Relaxed crystal structures

Sb8S3 (R-3m), relaxed in r2SCAN+D4:
{"group": "R-3m", "cell": {"a": 4.145, "c": 62.243}, "sites": [["Sb", "6c", 0, 0, 0.0873], ["Sb", "6c", 0, 0, 0.1793], ["Sb", "6c", 0, 0, 0.3598], ["Sb", "6c", 0, 0, 0.446], ["S", "3a", 0, 0, 0], ["S", "6c", 0, 0, 0.2858]]}

As8S3 (R-3m), relaxed in r2SCAN+D4:
{"group": "R-3m", "cell": {"a": 3.646, "c": 63.575}, "sites": [["As", "6c", 0, 0, 0.092], ["As", "6c", 0, 0, 0.1771], ["As", "6c", 0, 0, 0.3593], ["As", "6c", 0, 0, 0.4463], ["S", "3a", 0, 0, 0], ["S", "6c", 0, 0, 0.2863]]}

As8S3 (R-3m), relaxed in r2SCAN+rVV10:
{"group": "R-3m", "cell": {"a": 3.661, "c": 62.151}, "sites": [["As", "6c", 0, 0, 0.0931], ["As", "6c", 0, 0, 0.1773], ["As", "6c", 0, 0, 0.3599], ["As", "6c", 0, 0, 0.4478], ["S", "3a", 0, 0, 0], ["S", "6c", 0, 0, 0.2853]]}

Bi8Se3 (R-3m), relaxed in r2SCAN+D4:
{"group": "R-3m", "cell": {"a": 4.367, "c": 65.35}, "sites": [["Bi", "6c", 0, 0, 0.0874], ["Bi", "6c", 0, 0, 0.1795], ["Bi", "6c", 0, 0, 0.3607], ["Bi", "6c", 0, 0, 0.4465], ["Se", "3a", 0, 0, 0], ["Se", "6c", 0, 0, 0.2837]]}

P (P63/mmc), relaxed in r2SCAN+D4:
{"group": "P6_3/mmc", "cell": {"a": 3.26, "c": 10.655}, "sites": [["P", "4f", "1/3", "2/3", 0.0575]]}

As (P63/mmc), relaxed in r2SCAN+D4:
{"group": "P6_3/mmc", "cell": {"a": 3.563, "c": 10.904}, "sites": [["As", "4f", "1/3", "2/3", 0.0629]]}

As (R-3m), relaxed in r2SCAN+D4:
{"group": "R-3m", "cell": {"a": 3.751, "c": 10.864}, "sites": [["As", "6c", 0, 0, 0.2253]]}

As (R-3m), relaxed in r2SCAN+rVV10:
{"group": "R-3m", "cell": {"a": 3.76, "c": 10.75}, "sites": [["As", "6c", 0, 0, 0.2259]]}
